Relaxed structures: amorphous SiO2/HfO2 with an oxide layer of 50% Th and 50% Ti

Each slab has the added oxide between SiO2 below and HfO2 above. Learned potentials melted, quenched and relaxed it. DFT then relaxed only its middle, for up to 12 steps.

A slab (Hf24O112Si24Th4Ti4), relaxed in r2SCAN:
168
Lattice="10.5 0 0 0 10.5 0 0 0 29" pbc="T T F"
O 3.696 0.195 5.12
O 1.957 2.213 5.158
O 0.95 10.071 5.207
O 6.264 9.827 5.321
O 7.103 7.134 5.494
O 8.821 9.131 5.503
Si 2.177 0.62 5.58
O 6.562 4.452 5.588
O 9.173 5.46 5.584
O 1.336 4.87 5.674
O 0.394 7.495 5.835
O 3.919 3.954 5.933
Si 7.304 8.705 5.948
Si 5.102 0.3 5.977
Si 2.313 3.588 6.024
Si 7.601 5.665 6.031
Si 10.387 9.056 5.991
O 5.554 1.892 6.097
Si 0.138 5.901 6.185
Si 5.445 3.518 6.391
O 2.238 0.575 7.189
O 10.259 9.547 7.534
O 4.855 10.169 7.461
O 2.057 3.175 7.572
O 6.982 8.707 7.562
O 7.612 5.646 7.653
O 0.058 5.784 7.799
O 5.776 3.847 7.981
Si 1.889 1.726 8.256
Si 5.565 8.991 8.327
O 4.657 7.613 8.366
O 0.335 1.472 8.653
Si 6.919 4.729 8.785
O 2.055 7.132 8.815
Si 10.296 10.442 8.862
Si 0.858 6.099 9.204
Si 3.449 7.641 9.439
O 8.735 10.406 9.35
O 7.574 3.36 9.464
O 2.791 1.532 9.588
O 6.108 9.639 9.706
O 1.668 4.851 9.905
O 3.334 9.188 9.862
O 6.579 5.613 10.089
O 0.678 9.875 10.08
O 10.429 6.639 10.436
Si 7.485 10.219 10.354
O 5.07 2.525 10.501
Si 6.713 2.644 10.672
O 3.998 6.848 10.705
Si 3.594 2.061 10.917
O 7.22 1.18 10.989
Ti 2.23 10 11.015
Si 1.878 4.572 11.495
O 2.691 3.187 11.628
O 7.728 9.273 11.608
Si 6.844 5.229 11.678
O 3.38 0.789 11.919
O 6.953 3.634 11.911
O 0.439 4.557 12.236
O 8.217 5.89 12.179
Ti 9.965 6.33 12.213
Si 4.146 6.461 12.251
O 2.803 5.564 12.419
O 1.98 9.051 12.441
O 5.515 5.651 12.459
O 9.543 8.166 12.895
Si 8.128 8.952 13.134
O 4.334 7.704 13.27
O 0.732 6.612 13.615
O 6.942 8.006 13.747
Ti 0.771 8.434 13.983
O 0.719 0.044 14.149
O 8.243 10.214 14.13
Si 5.458 8.231 14.342
Th 2.968 0.176 14.441
O 4.784 1.922 14.36
O 7.594 2.929 14.613
O 4.075 4.694 14.724
O 5.175 9.792 14.675
Th 1.022 4.525 14.897
O 9.375 4.918 14.864
O 2.364 8.53 15.012
Si 4.231 3.146 15.233
O 6.798 5.333 15.334
Th 6.895 1.048 15.384
Si 8.028 4.249 15.432
O 10.315 8.518 15.518
O 2.738 2.668 15.649
O 5.264 7.437 15.76
Hf 10.402 0.033 16.045
Ti 5.165 5.561 15.96
O 1.881 5.837 16.303
O 1.88 0.263 16.449
O 0.341 2.896 16.356
O 8.81 1.131 16.488
O 5.228 3.399 16.506
O 8.123 3.88 17.017
Th 1.744 7.838 17.198
Hf 1.91 2.19 17.662
O 4.432 6.023 17.667
O 6.671 1.311 17.802
O 7.172 9.118 17.768
O 10.297 9.199 17.774
O 3.743 1.063 17.945
O 10.334 6.555 17.949
O 3.754 8.761 17.869
O 0.228 1.079 18.027
Hf 9.326 2.62 18.031
O 7.205 6.553 17.986
Hf 5.524 7.892 18.189
Hf 8.801 7.891 18.335
Hf 5.12 2.453 18.408
O 3.271 3.546 18.545
O 0.619 3.551 18.717
Hf 7.131 0.029 19.404
Hf 3.803 5.237 19.439
O 5.623 4.07 19.503
O 8.813 4.073 19.498
Hf 7.238 5.249 19.508
Hf 0.083 5.284 19.465
O 1.797 9.113 19.478
Hf 3.524 10.206 19.461
Hf 0.171 10.311 19.549
O 1.985 6.137 19.742
O 5.445 9.303 19.665
O 8.832 1.336 19.772
O 8.812 9.256 19.813
O 1.942 1.173 19.901
O 5.391 6.63 19.934
O 5.421 1.302 20.028
O 8.873 6.596 19.997
O 0.156 0.131 21.595
O 3.652 0.131 21.594
O 7.157 0.131 21.594
O 0.157 5.38 21.593
O 3.66 5.382 21.594
O 7.162 5.381 21.591
O 0.16 2.659 21.793
O 3.661 2.658 21.794
O 7.163 2.66 21.791
O 0.16 7.909 21.789
O 3.66 7.91 21.789
O 7.158 7.909 21.786
Hf 1.909 1.547 22.08
Hf 5.412 1.549 22.079
Hf 8.91 1.546 22.08
Hf 1.91 6.798 22.076
Hf 5.409 6.797 22.074
Hf 8.909 6.797 22.073
Hf 0.16 4.133 23.18
Hf 3.661 4.133 23.181
Hf 7.163 4.136 23.179
Hf 0.158 9.383 23.179
Hf 3.658 9.384 23.179
Hf 7.158 9.381 23.178
O 1.911 5.428 23.549
O 5.412 5.429 23.548
O 1.907 0.178 23.553
O 5.406 0.179 23.551
O 8.908 0.18 23.555
O 1.909 2.987 23.608
O 5.413 2.989 23.605
O 8.911 2.99 23.605
O 8.91 5.432 23.552
O 1.909 8.238 23.601
O 5.41 8.237 23.602
O 8.907 8.238 23.598

A slab (Hf24O112Si24Th4Ti4), relaxed in r2SCAN:
168
Lattice="10.5 0 0 0 10.5 0 0 0 29" pbc="T T F"
O 8.274 3.358 5.05
O 6.327 1.685 5.131
O 5.627 4.313 5.365
O 10.084 5.055 5.459
O 4.597 10.316 5.491
O 1.891 0.118 5.59
Si 6.782 3.162 5.622
O 0.167 2.249 5.764
Si 9.652 3.538 5.906
O 1.067 7.062 5.912
O 9.02 7.674 5.931
O 9.786 10.264 5.891
O 7.184 9.766 5.993
Si 5.993 0.391 6.059
O 3.271 8.268 6.131
O 3.303 5.57 6.206
Si 3.222 9.884 6.211
Si 0.534 0.724 6.293
Si 10.114 6.482 6.269
Si 8.67 9.215 6.422
Si 4.653 4.762 6.631
Si 2.508 6.942 6.623
O 6.888 3.154 7.25
O 4.352 3.371 7.467
O 9.363 3.619 7.489
O 5.704 0.952 7.583
O 5.41 5.811 7.597
O 3.261 10.345 7.763
O 0.81 0.624 7.923
O 9.987 6.098 7.861
O 8.748 9.251 8.043
Si 5.638 2.513 8.056
O 2.224 7.022 8.216
Si 9.175 4.836 8.528
O 6.569 7.898 8.541
Si 2.168 0.381 8.813
O 7.698 5.417 8.792
Si 6.348 6.304 8.797
Si 7.757 8.799 9.274
O 2.754 1.819 9.357
O 6.095 2.672 9.604
Si 2.228 7.047 9.817
O 9.858 4.401 9.923
O 5.499 5.849 10.112
O 0.721 7.345 10.242
O 6.896 9.882 10.161
O 1.71 10.249 10.194
O 2.807 5.619 10.388
O 8.665 7.986 10.367
O 3.219 8.113 10.521
Si 4.266 5.2 10.929
Si 5.411 2.52 11.039
O 4.136 3.542 10.982
O 4.98 0.956 11.234
Si 9.978 7.541 11.225
Th 2.274 1.587 11.476
Si 9.734 4.555 11.53
Si 6.039 10.165 11.526
O 8.232 4.131 11.953
O 9.792 6.117 11.961
Si 3.419 8.663 12.036
O 5.018 9.015 12.023
O 0.304 3.607 12.28
O 6.095 2.888 12.435
O 4.653 5.58 12.435
O 10.327 8.599 12.414
O 0.456 0.89 12.612
O 2.587 9.97 12.555
O 7.056 0.054 12.704
O 2.911 7.541 13.108
Si 7.365 3.553 13.168
Ti 0.706 9.775 13.439
O 2.54 2.274 13.781
Si 5.261 5.78 13.891
O 8.208 2.439 13.973
O 6.699 4.937 13.956
Th 0.037 2.458 14.283
Ti 7.952 10.278 14.324
O 5.311 7.319 14.382
O 9.802 0.055 14.578
O 7.81 8.553 14.551
O 4.07 5.323 14.943
O 1.792 9.241 14.964
Hf 3.032 7.427 15.067
O 1.363 4.062 15.348
O 9.27 4.475 15.27
Th 3.441 3.162 15.572
O 6.885 0.004 15.853
O 6.487 3.292 15.851
Hf 6.239 8.425 15.857
Ti 7.549 4.712 16.09
O 4.144 8.812 16.064
O 1.537 6.654 16.171
O 4.099 1.228 16.349
O 1.298 1.394 16.334
Ti 0.185 5.136 16.304
O 6.928 6.514 16.526
Hf 2.675 10.336 16.469
O 9.582 6.539 16.945
Th 7.078 1.726 17.548
O 0.03 3.934 17.732
O 8 4.022 17.724
O 1.901 9.023 17.829
O 6.403 8.616 17.897
O 2.749 3.203 18.024
O 9.355 1.347 18.066
O 5.24 3.137 18.103
Hf 0.543 7.458 18.125
O 9.364 8.807 18.148
Hf 0.747 1.995 18.27
Hf 7.972 7.203 18.341
O 2.726 0.89 18.576
Si 4.018 2.051 18.654
O 5.146 0.789 18.783
O 1.657 6.016 18.806
O 7.096 5.792 19.419
O 9.585 6.268 19.351
O 7.477 0.414 19.513
Hf 9.223 4.354 19.49
Hf 2.49 4.538 19.649
Hf 5.916 9.572 19.622
Hf 9.273 10.091 19.642
Hf 5.823 4.382 19.682
O 4.19 5.46 19.739
Hf 2.212 9.72 19.728
O 0.577 0.552 19.782
O 7.565 3.197 20.123
O 0.559 3.317 20.051
O 0.661 8.438 20.079
O 7.629 8.419 20.129
O 4.041 8.831 20.054
O 3.97 2.804 20.164
O 2.315 4.339 21.768
O 5.817 4.343 21.77
O 9.308 4.344 21.77
O 2.315 9.588 21.763
O 5.816 9.592 21.765
O 9.307 9.592 21.765
O 2.319 1.813 21.959
O 5.82 1.815 21.965
O 9.318 1.816 21.962
O 2.318 7.062 21.961
O 5.818 7.065 21.965
O 9.317 7.065 21.963
Hf 0.568 8.177 22.247
Hf 4.07 8.177 22.248
Hf 0.569 2.928 22.251
Hf 4.069 2.928 22.25
Hf 7.568 2.933 22.253
Hf 7.567 8.182 22.251
Hf 2.318 0.341 23.346
Hf 9.317 0.343 23.349
Hf 5.819 0.342 23.35
Hf 2.318 5.592 23.351
Hf 5.819 5.593 23.355
Hf 9.316 5.594 23.354
O 0.567 4.298 23.722
O 4.068 4.297 23.724
O 7.566 4.299 23.732
O 0.566 9.547 23.716
O 4.067 9.547 23.719
O 7.566 9.549 23.726
O 0.57 1.488 23.776
O 4.068 1.488 23.776
O 7.569 1.49 23.777
O 0.569 6.74 23.776
O 4.067 6.74 23.778
O 7.569 6.741 23.779

A slab (Hf24O112Si24Th4Ti4), relaxed in r2SCAN:
168
Lattice="10.5 0 0 0 10.5 0 0 0 30" pbc="T T F"
O 10.432 10.447 5.327
O 2.629 0.649 5.428
O 0.204 5.222 5.425
O 2.8 4.302 5.545
O 7.85 9.579 5.45
O 0.784 2.546 5.606
O 8.093 5.905 5.616
O 5.471 4.987 5.657
O 6.049 7.687 5.809
O 9.876 7.841 5.779
O 5.212 10.276 5.824
Si 1.084 0.961 5.909
Si 1.238 4.073 6.006
Si 9.383 9.387 6.02
O 4.524 2.376 6.14
Si 6.55 6.152 6.123
Si 9.622 6.257 6.126
Si 4.257 4.004 6.24
Si 6.425 9.243 6.208
Si 4.026 0.804 6.296
O 1.032 0.646 7.496
O 1.184 4.244 7.618
O 9.28 9.691 7.625
O 6.723 6.075 7.718
O 9.85 6.064 7.744
O 3.598 0.367 7.83
O 4.113 4.438 7.797
O 6.734 9.429 7.81
Si 2.177 0.593 8.619
Si 0.467 5.274 8.638
Si 8.024 10.09 8.574
O 7.815 1.216 8.664
O 1.589 6.554 8.841
O 5.628 2.714 8.944
O 1.922 9.461 9.101
Si 4.608 3.95 9.255
Si 6.505 6.29 9.346
Si 7.165 2.413 9.542
Si 1.379 8.01 9.6
O 8.486 3.382 9.739
O 10.265 8.097 9.704
O 8.022 6.624 9.814
O 2.255 1.474 9.901
O 5.716 4.964 9.872
O 8.085 9.357 10.021
O 10.376 5.064 10.082
O 3.306 3.73 10.233
O 5.655 7.334 10.316
Si 8.842 7.914 10.333
Si 9.665 3.823 10.833
Si 2.177 2.71 10.939
O 0.553 2.935 11.005
O 6.837 2.05 11.065
O 1.894 7.826 11.106
Si 5.468 7.08 11.952
O 8.858 7.872 11.961
O 8.989 4.209 12.226
O 2.697 2.377 12.424
O 3.928 6.889 12.37
Si 6.756 1.528 12.54
Si 2.503 7.657 12.556
O 6.033 8.488 12.619
O 7.872 0.325 12.723
O 6.372 5.922 12.656
O 5.264 1.015 12.765
Ti 7.726 8.959 12.825
O 2.748 9.159 13.186
O 1.52 6.855 13.555
Ti 3.871 1.697 13.694
O 7.301 2.463 13.736
Th 7.763 4.795 13.982
O 10.47 1.347 14.157
O 0.61 4.095 14.288
O 8.278 9.134 14.525
Hf 8.579 0.833 14.743
O 9.169 6.478 14.846
Si 3.007 9.369 14.772
O 4.545 2.767 14.864
O 3.77 0.314 14.993
Si 0.256 2.701 15.001
Hf 0.642 5.943 15.07
O 3.99 8.135 15.196
O 9.173 2.825 15.565
O 1.685 9.49 15.66
O 7.104 0.861 16.121
O 1.283 2.368 16.249
O 2.358 6.164 16.151
Hf 8.95 8.176 16.245
O 7.352 4.616 16.335
Si 3.739 7.011 16.337
O 9.396 10.3 16.386
O 4.949 6.001 16.526
O 0.227 7.38 16.723
Th 4.985 1.553 16.878
O 0.087 4.664 16.883
O 7.328 7.496 16.951
Th 1.065 0.223 17.402
Hf 8.806 3.725 17.419
O 3.323 7.898 17.663
Hf 6.478 5.963 17.813
O 3.486 2.925 17.898
O 3.35 0.315 17.967
Hf 7.883 0.334 18.037
Hf 1.598 3.77 17.956
O 7.048 2.462 18.118
Ti 1.53 7.122 18.07
O 9.458 1.804 18.168
O 6.006 10.155 18.204
O 8.905 9.081 18.436
O 2.517 5.491 18.577
O 8.263 5.267 18.704
O 1.244 8.877 18.748
O 1.376 1.976 19
O 5.351 7.049 19.173
O 0.052 3.941 19.39
O 5.649 4.478 19.355
O 0.252 6.721 19.407
Th 4.336 9.186 19.469
Ti 3.235 1.911 19.642
O 5.012 1.57 19.689
Hf 4.029 5.647 19.944
Hf 6.573 2.807 20.031
Hf 10.079 8.659 19.978
O 7.833 0.938 20.244
Hf 9.932 2.003 20.16
O 10.347 0.105 20.281
O 3.032 3.726 20.344
Hf 9.461 5.388 20.328
O 2.974 7.357 20.331
O 2.718 0.292 20.44
O 8.443 3.447 20.754
O 8.68 7.309 20.754
O 6.014 9.282 21.691
O 0.828 2.157 21.914
O 0.812 5.542 21.869
O 6.041 5.883 21.904
O 0.833 8.832 21.924
O 3.405 9.101 22.031
O 6.216 2.135 22.088
O 3.482 5.639 22.091
O 3.422 1.983 22.177
Hf 7.408 0.296 22.324
Hf 2.582 3.846 22.318
Hf 2.375 7.301 22.337
Hf 2.293 0.297 22.401
O 8.677 5.339 22.381
Hf 7.618 7.166 22.508
O 8.653 9.191 22.552
O 8.727 1.707 22.976
Hf 4.892 9.074 23.446
Hf 7.529 3.644 23.466
Hf 10.256 5.525 23.564
Hf 5.011 5.775 23.6
Hf 10.314 8.866 23.602
Hf 4.944 1.887 23.698
Hf 10.489 2.188 23.697
O 1.252 3.85 23.844
O 4.168 3.852 23.769
O 6.187 0.11 23.894
O 1.062 7.277 23.906
O 3.748 7.392 23.935
O 6.24 7.603 23.882
O 3.637 0.234 24.007
O 9.122 7.217 24.025
O 0.66 0.262 24.05
O 9.339 3.797 24.406
O 6.7 5.13 24.386
O 6.469 2.578 24.706

A slab (Hf24O112Si24Th4Ti4), relaxed in r2SCAN:
168
Lattice="10.5 0 0 0 10.5 0 0 0 29" pbc="T T F"
O 8.019 7.15 5.084
O 6.321 9.27 5.189
O 5.318 6.712 5.336
O 8.17 0.663 5.539
O 4.869 4.063 5.477
O 5.598 1.404 5.711
O 0.346 6.641 5.731
Si 6.573 7.713 5.662
O 3.066 2.214 5.889
Si 6.651 0.181 5.976
O 2.818 5.676 5.983
O 0.367 1.914 6.128
Si 4.449 5.534 6.077
Si 9.285 6.987 6.123
Si 4.62 2.615 6.209
O 8.524 3.012 6.309
Si 9.27 1.555 6.404
O 1.88 10.378 6.455
Si 1.857 1.486 6.686
Si 1.638 6.504 6.733
O 9.398 8.479 6.775
O 8.886 5.684 7.005
O 2.342 7.92 7.053
O 6.735 7.722 7.282
Si 8.494 4.187 7.421
O 6.513 10.289 7.574
O 9.37 0.597 7.728
O 4.791 5.529 7.672
Si 1.972 9.331 7.688
O 4.869 2.918 7.811
Si 9.541 9.507 8.031
O 7.057 4.287 8.121
O 1.124 5.967 8.2
O 2.27 1.735 8.274
O 9.59 3.572 8.449
Si 6.81 8.898 8.392
Si 5.484 4.293 8.466
O 0.569 9.319 8.524
O 3.149 9.835 8.68
O 8.34 9.015 9.001
Si 2.785 0.754 9.455
O 5.84 8.944 9.635
Si 1.008 5.434 9.773
O 1.634 3.886 10.036
O 5.132 4.259 10.028
Si 9.324 3.757 10.056
O 9.932 5.253 10.236
O 1.391 0.911 10.295
O 3.844 1.384 10.559
O 7.837 3.566 10.646
O 5.637 6.679 10.621
Si 1.163 2.468 10.773
O 1.535 6.521 10.846
O 10.085 2.615 10.921
Si 5.747 8.223 11.066
Si 5.253 5.282 11.269
O 4.353 8.714 11.685
O 3.906 5.337 12.144
O 6.997 8.432 12.062
O 10.274 8.574 12.127
Si 3.483 1.685 12.152
O 1.921 2.292 12.224
Si 7.578 3.753 12.242
O 6.426 4.871 12.311
Ti 0.993 7.356 12.436
O 8.969 4.301 12.913
O 3.545 0.312 12.961
O 4.218 2.879 12.972
O 7.1 2.432 13.067
Si 3.701 9.178 13.085
O 2.308 8.354 13.214
Si 3.701 4.407 13.476
Th 8.558 8.387 13.58
O 10.337 6.539 13.718
O 2.146 4.425 13.869
O 4.715 8.911 14.308
Ti 9.194 5.211 14.491
O 9.009 1.815 14.739
Si 7.518 2.477 14.659
O 4.65 4.963 14.662
Th 1.199 2.613 14.775
O 7.945 6.514 14.771
O 7.657 9.868 14.93
O 1.696 0.425 14.953
O 7.53 4.055 15.081
O 6.675 1.695 15.821
O 10.165 4.274 15.823
O 2.943 2.782 16.052
Th 6.066 5.643 16.118
Th 5.488 9.967 16.079
O 10.144 9.455 16.238
Hf 8.812 0.442 16.291
Ti 1.422 10.165 16.499
O 6.415 7.85 16.572
O 2.861 8.986 16.622
O 0.058 1.601 16.737
Hf 9.903 3.316 17.642
O 7.394 10.151 17.608
O 5.07 3.985 17.735
O 7.946 4.287 17.765
O 2.211 0.856 17.854
O 4.519 6.502 17.943
O 4.978 1.36 18.04
Hf 3.226 2.695 17.966
O 8.462 1.806 18.097
O 1.351 3.652 18.126
O 1.331 6.601 18.14
O 8.586 6.81 18.074
O 5.001 9.082 18.244
Hf 6.578 2.756 18.353
Hf 3.107 7.993 18.393
Hf 7.045 8.273 18.516
Ti 10.239 7.702 18.575
O 1.05 9.092 18.581
O 9.03 9.029 19.159
O 9.958 4.29 19.523
Hf 8.331 0.339 19.65
O 3.225 4.149 19.604
Hf 1.427 5.181 19.58
Hf 4.801 5.357 19.576
Hf 8.243 5.372 19.575
Hf 4.896 0.066 19.676
Hf 1.581 0.238 19.673
O 6.561 4.192 19.857
O 3.185 9.416 19.895
O 6.636 6.776 19.963
O 10.217 1.127 20.051
O 3.19 1.502 20.098
O 6.638 1.573 20.053
O 3.12 6.661 20.114
O 10.196 6.754 20.127
O 6.668 9.567 20.072
O 1.398 0.314 21.754
O 4.908 0.316 21.755
O 8.403 0.317 21.754
O 1.403 5.563 21.759
O 4.898 5.565 21.761
O 8.408 5.567 21.761
O 1.407 2.843 21.942
O 4.901 2.844 21.947
O 8.404 2.843 21.947
O 4.903 8.091 21.949
O 8.401 8.092 21.95
O 1.404 8.089 21.952
Hf 3.153 1.725 22.233
Hf 6.653 1.726 22.235
Hf 10.155 1.724 22.234
Hf 3.153 6.972 22.244
Hf 6.652 6.975 22.241
Hf 10.152 6.973 22.244
Hf 1.405 4.307 23.34
Hf 4.902 4.308 23.342
Hf 8.406 4.308 23.34
Hf 1.403 9.559 23.338
Hf 4.904 9.56 23.338
Hf 8.403 9.563 23.339
O 3.151 0.349 23.701
O 6.655 0.355 23.71
O 10.152 0.353 23.709
O 3.149 5.599 23.718
O 6.653 5.602 23.712
O 10.157 5.601 23.718
O 3.153 3.155 23.767
O 6.653 3.161 23.763
O 10.157 3.158 23.761
O 3.155 8.409 23.77
O 6.652 8.412 23.767
O 10.151 8.411 23.767

A slab (Hf24O112Si24Th4Ti4), relaxed in r2SCAN:
168
Lattice="10.5 0 0 0 10.5 0 0 0 30" pbc="T T F"
O 5.676 0.878 5.486
O 5.989 3.707 5.619
O 4.788 8.552 5.702
O 7.83 5.786 5.894
O 5.156 6.067 6.249
O -0.001 6.681 6.341
Si 5.198 10.013 6.305
Si 5.959 2.256 6.369
Si 6.423 5.077 6.395
O 2.629 6.923 6.381
Si 4.192 7.309 6.608
Si 8.938 6.659 6.749
O 8.448 8.192 6.742
O 2.158 2.069 6.763
O 1.403 4.589 6.758
O 8.978 0.225 6.977
O 7.445 2.252 6.992
O 3.774 10.405 6.975
Si 1.363 6.176 7.081
O 10.113 2.678 7.284
O 6.44 9.789 7.327
Si 1.163 3.161 7.445
O 4.737 2.256 7.469
Si 8.029 9.513 7.535
Si 3.377 1.341 7.559
Si 8.837 1.728 7.589
O 6.666 4.734 7.989
O 4.245 7.67 8.206
O 8.926 6.031 8.259
O 1.363 6.406 8.709
O 6.693 7.176 8.83
Si 7.486 5.762 8.943
O 1.645 3.34 9
O 2.813 1.052 9.056
O 8.263 9.516 9.145
O 8.643 1.626 9.197
Si 5.213 7.354 9.446
Si 2.582 2.441 9.972
Si 8.468 0.31 10.068
O 4.642 6.003 10.162
Si 0.903 6.742 10.23
O 10.316 7.976 10.164
O 3.885 3.379 10.286
O 7.7 5.137 10.392
O 5.493 8.526 10.562
O 9.662 10.412 11.046
O 7.086 0.191 11.069
Si 4.316 4.721 11.15
O 0.225 5.534 11.103
O 1.818 2.027 11.319
O 2.04 7.183 11.287
O 7.417 2.633 11.386
Si 9.656 8.79 11.365
O 8.089 8.325 11.553
Si 6.633 9.038 11.574
Si 7.278 4.249 11.672
O 5.711 4.481 11.934
Si 6.847 1.422 12.289
O 3.209 4.903 12.301
O 5.239 1.404 12.421
O 10.465 8.702 12.762
Si 1.556 2.125 12.909
O 8.192 4.506 12.954
Th 1.346 5.825 12.964
O 6.141 9.304 13.039
O 0.536 0.916 13.327
O 0.746 3.468 13.341
O 7.661 1.179 13.639
O 3.001 1.994 13.654
Si 4.58 1.726 13.877
Si 0.415 9.867 13.853
O 1.865 9.441 14.379
O 5.51 2.93 14.454
Th 9.079 3.364 14.573
O 4.735 0.469 14.914
O 10.111 5.586 14.863
O 6.579 7.438 14.909
O 9.668 9.874 14.922
Th 6.692 9.585 15.17
O 7.42 4.803 15.753
O 1.956 5.363 15.875
O 4.816 5.076 16.048
Ti 6.145 3.356 16.142
Ti 6.272 6.168 16.075
O 2.226 2.648 16.182
Th 2.924 10.09 16.229
Si 0.362 5.238 16.271
O 7.672 2.339 16.421
O 10.441 3.633 16.392
Ti 3.165 4.064 16.54
O 0.845 0.59 16.633
O 4.683 8.682 16.579
O 0.921 8.539 16.73
O 8.223 8.844 16.772
Ti 10.005 9.7 16.777
O 4.609 2.679 16.851
O 0.048 5.982 17.702
Hf 0.991 2.16 17.859
O 6.379 6.643 17.917
O 9.37 0.744 18.058
O 2.979 1.205 18.291
O 6.4 3.813 18.341
O 2.801 3.874 18.378
O 2.917 6.594 18.409
O 2.825 9.109 18.441
O 6.226 1.276 18.526
Hf 8.043 2.341 18.63
Hf 1.21 7.702 18.634
Hf 4.576 7.876 18.606
Hf 7.954 7.96 18.63
O 6.3 9.075 18.619
O 9.891 3.263 18.729
O 9.864 8.764 18.656
Hf 4.574 2.432 18.873
O 0.956 1.036 19.72
O 8.265 6.212 19.667
Hf 9.983 4.886 19.92
Hf 6.463 5.144 19.866
Hf 2.834 5.206 19.979
O 4.802 6.311 19.992
Hf 9.804 10.38 19.976
Hf 2.754 10.456 19.987
O 0.999 6.302 20.1
Hf 6.285 10.454 20.06
O 8.107 1.06 20.236
O 4.503 1.048 20.363
O 4.589 3.82 20.385
O 8.038 3.764 20.392
O 1.148 9.045 20.413
O 4.511 9.02 20.382
O 8.055 9.01 20.42
O 1.213 3.862 20.48
O 2.85 4.943 22.079
O 6.347 4.946 22.078
O 9.841 4.947 22.079
O 2.849 10.193 22.079
O 6.348 10.197 22.08
O 9.841 10.198 22.081
O 2.853 2.417 22.271
O 6.353 2.42 22.276
O 9.853 2.421 22.276
O 2.854 7.668 22.272
O 6.354 7.67 22.277
O 9.852 7.672 22.276
Hf 1.103 3.533 22.563
Hf 4.603 3.534 22.563
Hf 8.102 3.537 22.566
Hf 1.104 8.784 22.564
Hf 4.604 8.784 22.564
Hf 8.102 8.787 22.568
Hf 2.853 0.948 23.663
Hf 6.353 0.949 23.666
Hf 9.852 0.951 23.666
Hf 2.853 6.197 23.662
Hf 6.353 6.197 23.665
Hf 9.852 6.2 23.664
O 1.1 4.904 24.031
O 4.603 4.903 24.035
O 8.098 4.907 24.038
O 1.1 10.155 24.033
O 4.604 10.154 24.036
O 8.098 10.158 24.04
O 1.105 2.095 24.09
O 4.601 2.096 24.09
O 8.104 2.099 24.092
O 1.105 7.345 24.089
O 4.602 7.345 24.09
O 8.104 7.348 24.092
